Relaxed structures: Fm-3m NdS(100) on P63/mmc Ta2AlC(0001)

6 cells of NdS(100) on 12 of Ta2AlC(0001), with [01-3] along [11-20]; the film is strained by +3.0% and −3.8% in the plane and +0.3% along its normal. The learned potential PET-MAD placed the film on the substrate, for up to three pairs of terminations. DFT then relaxed up to 6 Å on each side of the interface, with the rest of the substrate held and the rest of the film rigid, and the same atoms of each slab alone.

The interface (24 Al, 24 C, 30 Nd, 30 S and 48 Ta atoms), relaxed in r2SCAN+rVV10:
156
Lattice="-9.2035 0 0 3.0678 -10.6273 0 0 0 40.32" pbc="T T F"
Al -6.135 -8.861 6.92
Al -3.067 -8.861 6.92
Al 0 -8.861 6.92
Al -4.601 -6.205 6.92
Al -1.534 -6.205 6.92
Al 1.534 -6.205 6.92
Al -6.135 -3.548 6.92
Al -3.068 -3.548 6.92
Al 0 -3.548 6.92
Al -7.669 -0.891 6.92
Al -4.601 -0.891 6.92
Al -1.534 -0.891 6.92
Ta -4.603 -9.741 9.145
Ta -1.535 -9.741 9.145
Ta 1.532 -9.741 9.145
Ta -6.137 -7.084 9.145
Ta -3.069 -7.084 9.145
Ta -0.002 -7.084 9.145
Ta -7.671 -4.427 9.145
Ta -4.603 -4.427 9.145
Ta -1.535 -4.427 9.145
Ta -6.137 -1.77 9.145
Ta -3.069 -1.77 9.145
Ta -0.002 -1.77 9.145
C -4.601 -7.971 10.397
C -1.533 -7.971 10.397
C 1.535 -7.971 10.397
C -6.135 -5.314 10.397
C -3.067 -5.314 10.397
C 0.001 -5.314 10.397
C -7.669 -2.657 10.397
C -4.601 -2.657 10.397
C -1.533 -2.657 10.397
C -6.135 0 10.397
C -3.067 0 10.397
C 0.001 0 10.397
Ta -6.136 -8.856 11.666
Ta -3.068 -8.856 11.666
Ta 0 -8.856 11.666
Ta -4.602 -6.199 11.666
Ta -1.534 -6.199 11.666
Ta 1.534 -6.199 11.666
Ta -6.136 -3.542 11.666
Ta -3.068 -3.542 11.666
Ta 0 -3.542 11.666
Ta -7.67 -0.886 11.666
Ta -4.602 -0.886 11.666
Ta -1.534 -0.886 11.666
Al -4.602 -9.742 13.884
Al -1.534 -9.742 13.884
Al 1.534 -9.742 13.884
Al -6.136 -7.085 13.884
Al -3.068 -7.085 13.884
Al 0 -7.085 13.884
Al -7.67 -4.428 13.884
Al -4.602 -4.428 13.884
Al -1.534 -4.428 13.884
Al -6.136 -1.771 13.884
Al -3.068 -1.771 13.884
Al 0 -1.771 13.884
Ta -3.107 -8.818 16.108
Ta 0.032 -8.847 16.087
Ta -4.588 -6.202 16.14
Ta -1.556 -6.179 16.104
Ta 1.548 -6.185 16.112
Ta -6.138 -3.542 16.108
Ta -0.008 -3.534 16.094
Ta -7.7 -0.866 16.101
Ta -4.588 -0.887 16.08
Ta -6.13 -8.858 16.161
Ta -3.059 -3.523 16.152
Ta -1.528 -0.884 16.17
C -3.113 -10.602 17.303
C -1.58 -7.945 17.319
C -7.677 -2.668 17.338
C 3.058 -10.615 17.44
C 1.571 -7.971 17.389
C -6.137 -5.308 17.363
C -3.075 -5.322 17.403
C 0.009 -5.313 17.351
C -4.589 -2.669 17.375
C -1.555 -2.649 17.436
C -3.019 -0.019 17.375
C -4.589 -7.976 17.456
Ta -1.535 -9.758 18.396
Ta -0.01 -7.126 18.484
Ta -6.134 -1.755 18.477
Ta -6.121 -7.046 18.617
Ta -1.517 -4.453 18.598
Ta -7.684 -4.426 18.65
Ta -4.622 -4.444 18.617
Ta 0.017 -1.807 18.602
Ta -4.579 -9.799 18.729
Ta 1.519 -9.722 18.725
Ta -3.031 -7.107 18.761
Ta -3.147 -1.761 18.759
S -0.114 -3.51 20.592
S -5.912 -5.37 20.752
Nd -1.534 -9.731 21.301
S -4.313 -10.576 21.422
S 1.245 -8.912 21.406
S -2.469 -7.113 21.432
Nd 0.446 -6.165 21.409
Nd -3.037 -4.409 21.434
Nd -6.558 -2.676 21.398
S -3.707 -1.738 21.43
Nd -5.207 -8.017 21.535
Nd -0.98 -0.887 21.509
Nd -5.944 -5.296 24.242
S -1.542 -9.745 24.28
Nd 1.264 -8.852 24.258
Nd -2.292 -7.066 24.259
S 0.479 -6.225 24.318
S -3.086 -4.434 24.337
Nd -0.22 -3.561 24.277
S -6.625 -2.626 24.312
Nd -3.834 -1.789 24.26
Nd -7.422 -0.001 24.259
S -5.121 -7.951 24.366
S -1.016 -0.893 24.361
Nd -1.547 -9.743 27.172
S 1.265 -8.858 27.172
Nd -5.127 -7.972 27.172
S -2.314 -7.087 27.172
Nd 0.498 -6.201 27.172
S -5.894 -5.315 27.172
Nd -3.081 -4.43 27.172
S -0.269 -3.544 27.172
Nd -6.661 -2.659 27.172
S -3.848 -1.773 27.172
Nd -1.036 -0.887 27.172
S -7.428 -0.002 27.172
Nd -4.358 -10.624 30.134
S -1.548 -9.738 30.112
Nd 1.266 -8.853 30.134
S -5.128 -7.967 30.112
Nd -2.313 -7.082 30.134
S 0.497 -6.196 30.112
Nd -5.892 -5.31 30.134
S -3.082 -4.425 30.112
Nd -0.268 -3.539 30.134
S -6.662 -2.653 30.112
Nd -3.847 -1.768 30.134
S -1.037 -0.882 30.112
Nd -1.548 -9.737 32.95
Nd -5.127 -7.966 32.95
Nd 0.498 -6.195 32.95
Nd -3.082 -4.424 32.95
Nd -6.661 -2.652 32.95
Nd -1.036 -0.881 32.95
S -4.359 -10.623 33.226
S 1.265 -8.852 33.226
S -2.314 -7.08 33.226
S -5.893 -5.309 33.226
S -0.269 -3.538 33.226
S -3.848 -1.767 33.226

The strained slab of Fm-3m NdS(100) alone (30 Nd and 30 S atoms), relaxed in r2SCAN+rVV10:
60
Lattice="-9.2035 0 0 3.0678 -10.6273 0 0 0 25.6" pbc="T T F"
S 1.277 -8.863 6.9
S -2.302 -7.092 6.9
S -5.881 -5.321 6.9
S -0.257 -3.55 6.901
S -3.836 -1.778 6.9
S -7.415 -0.007 6.9
Nd -1.535 -9.749 7.23
Nd -5.114 -7.978 7.23
Nd 0.51 -6.206 7.229
Nd -3.07 -4.435 7.229
Nd -6.648 -2.664 7.23
Nd -1.024 -0.893 7.229
Nd 1.277 -8.864 9.869
Nd -2.302 -7.093 9.869
Nd -5.881 -5.322 9.868
Nd -0.257 -3.55 9.869
Nd -3.836 -1.779 9.868
Nd -7.415 -0.008 9.869
S -1.535 -9.75 9.984
S -5.114 -7.979 9.984
S 0.51 -6.207 9.984
S -3.069 -4.436 9.984
S -6.648 -2.665 9.984
S -1.024 -0.894 9.984
Nd -1.535 -9.752 12.801
S 1.277 -8.866 12.801
Nd -5.114 -7.981 12.801
S -2.302 -7.095 12.801
Nd 0.51 -6.209 12.801
S -5.881 -5.324 12.801
Nd -3.069 -4.438 12.801
S -0.257 -3.553 12.801
Nd -6.648 -2.667 12.801
S -3.836 -1.781 12.801
Nd -1.024 -0.896 12.801
S -7.415 -0.01 12.801
S -1.536 -9.747 15.741
S -5.115 -7.976 15.741
S 0.509 -6.204 15.741
S -3.07 -4.433 15.741
S -6.649 -2.662 15.741
S -1.025 -0.891 15.741
Nd 1.279 -8.861 15.762
Nd -2.301 -7.09 15.762
Nd -5.88 -5.319 15.762
Nd -0.255 -3.548 15.762
Nd -3.835 -1.776 15.762
Nd -7.414 -0.005 15.762
Nd -1.535 -9.746 18.578
Nd -5.114 -7.975 18.578
Nd 0.51 -6.204 18.578
Nd -3.069 -4.432 18.578
Nd -6.648 -2.661 18.578
Nd -1.024 -0.89 18.578
S 1.278 -8.86 18.854
S -2.301 -7.089 18.854
S -5.881 -5.318 18.854
S -0.256 -3.547 18.854
S -3.835 -1.775 18.854
S -7.414 -0.004 18.854

The interface (24 Al, 24 C, 30 Nd, 30 S and 48 Ta atoms), relaxed in r2SCAN+rVV10:
156
Lattice="-9.2035 0 0 3.0678 -10.6273 0 0 0 40.32" pbc="T T F"
Ta -6.131 -8.855 6.621
Ta -3.064 -8.855 6.621
Ta 0.004 -8.855 6.621
Ta -4.597 -6.198 6.621
Ta -1.53 -6.198 6.621
Ta 1.538 -6.198 6.621
Ta -6.131 -3.541 6.621
Ta -3.064 -3.541 6.621
Ta 0.004 -3.541 6.621
Ta -7.665 -0.884 6.621
Ta -4.597 -0.884 6.621
Ta -1.53 -0.884 6.621
C -4.596 -7.97 7.903
C -1.529 -7.97 7.903
C 1.539 -7.97 7.903
C -6.13 -5.313 7.903
C -3.062 -5.313 7.903
C 0.005 -5.313 7.903
C -7.664 -2.656 7.903
C -4.596 -2.656 7.903
C -1.528 -2.656 7.903
C -9.198 0 7.903
C -6.13 0 7.903
C -3.062 0 7.903
Ta -4.598 -9.741 9.164
Ta -1.53 -9.741 9.164
Ta 1.538 -9.741 9.164
Ta -6.132 -7.084 9.164
Ta -3.064 -7.084 9.164
Ta 0.004 -7.084 9.164
Ta -7.666 -4.427 9.164
Ta -4.598 -4.427 9.164
Ta -1.53 -4.427 9.164
Ta -6.132 -1.77 9.164
Ta -3.064 -1.77 9.164
Ta 0.004 -1.77 9.164
Al -6.136 -8.856 11.371
Al -3.068 -8.856 11.371
Al 0 -8.856 11.371
Al -4.602 -6.199 11.371
Al -1.534 -6.199 11.371
Al 1.534 -6.199 11.371
Al -6.136 -3.542 11.371
Al -3.068 -3.542 11.371
Al 0 -3.542 11.371
Al -7.67 -0.886 11.371
Al -4.602 -0.886 11.371
Al -1.534 -0.886 11.371
Ta -4.616 -9.748 13.621
Ta -1.551 -9.748 13.611
Ta 1.523 -9.741 13.617
Ta -6.143 -7.094 13.612
Ta -3.068 -7.099 13.614
Ta -0.008 -7.091 13.613
Ta -7.664 -4.428 13.609
Ta -4.602 -4.438 13.598
Ta -1.526 -4.436 13.6
Ta -6.147 -1.777 13.61
Ta -3.07 -1.771 13.595
Ta 0 -1.768 13.613
C -4.597 -2.66 14.847
C -0.024 -10.606 14.863
C 3.049 -10.612 14.892
C -4.61 -7.974 14.876
C -1.546 -7.964 14.877
C 1.512 -7.96 14.878
C -6.119 -5.311 14.863
C -3.055 -5.312 14.85
C 0.004 -5.295 14.868
C -7.655 -2.648 14.883
C -1.534 -2.638 14.855
C -6.159 -0.004 14.876
Ta -3.078 -8.863 16.122
Ta -6.166 -8.818 16.125
Ta -0.027 -8.832 16.13
Ta -4.573 -6.193 16.092
Ta -1.522 -6.174 16.128
Ta 1.543 -6.17 16.095
Ta -6.11 -3.54 16.119
Ta -3.05 -3.536 16.073
Ta -0.001 -3.498 16.099
Ta -7.704 -0.865 16.139
Ta -4.616 -0.891 16.081
Ta -1.581 -0.851 16.107
Al -7.632 -4.39 18.309
Al -6.133 -1.818 18.326
Al -1.636 -9.915 18.392
Al 1.476 -9.72 18.448
Al -4.7 -9.635 18.404
Al -2.821 -7.217 18.419
Al -6.094 -6.886 18.4
Al 0.084 -6.934 18.416
Al -4.289 -4.581 18.426
Al -1.432 -4.424 18.37
Al -3.227 -1.871 18.386
Al -0.319 -1.742 18.414
Nd -0.639 -8.552 21.072
Nd -4.277 -6.767 21.203
Nd -2.248 -3.259 21.212
Nd 2.928 -10.372 21.324
Nd 1.297 -5.144 21.309
Nd -5.608 -1.387 21.345
S -5.081 -4.123 21.745
S 0.662 -2.413 21.714
S -3.457 -9.413 21.778
S 2.148 -7.742 21.777
S -1.476 -5.925 21.785
S -2.89 -0.554 21.774
S 2.911 -10.337 24.481
S -0.67 -8.56 24.49
S -4.256 -6.787 24.474
Nd -1.444 -5.9 24.547
S 1.377 -5.021 24.478
Nd -5.005 -4.125 24.543
S -2.195 -3.245 24.465
Nd 0.615 -2.365 24.527
S -5.786 -1.473 24.478
Nd -3.497 -9.448 24.557
Nd 2.148 -7.677 24.558
Nd -2.973 -0.595 24.55
Nd 2.908 -10.331 27.43
S -3.484 -9.445 27.43
Nd -0.671 -8.56 27.43
S 2.141 -7.674 27.43
Nd -4.25 -6.789 27.43
S -1.438 -5.903 27.43
Nd 1.374 -5.017 27.43
S -5.017 -4.132 27.43
Nd -2.205 -3.246 27.43
S 0.607 -2.361 27.43
Nd -5.784 -1.475 27.43
S -2.972 -0.589 27.43
S 2.907 -10.326 30.37
Nd -3.482 -9.44 30.392
S -0.672 -8.555 30.37
Nd 2.142 -7.669 30.392
S -4.251 -6.783 30.37
Nd -1.437 -5.898 30.392
S 1.373 -5.012 30.37
Nd -5.016 -4.127 30.392
S -2.206 -3.241 30.37
Nd 0.608 -2.356 30.392
S -5.785 -1.47 30.37
Nd -2.971 -0.584 30.392
Nd 2.908 -10.325 33.208
Nd -0.672 -8.554 33.208
Nd -4.251 -6.783 33.208
Nd 1.374 -5.011 33.208
Nd -2.206 -3.24 33.208
Nd -5.785 -1.469 33.208
S -3.483 -9.439 33.484
S 2.141 -7.668 33.484
S -1.438 -5.897 33.484
S -5.017 -4.126 33.484
S 0.607 -2.354 33.484
S -2.972 -0.583 33.484
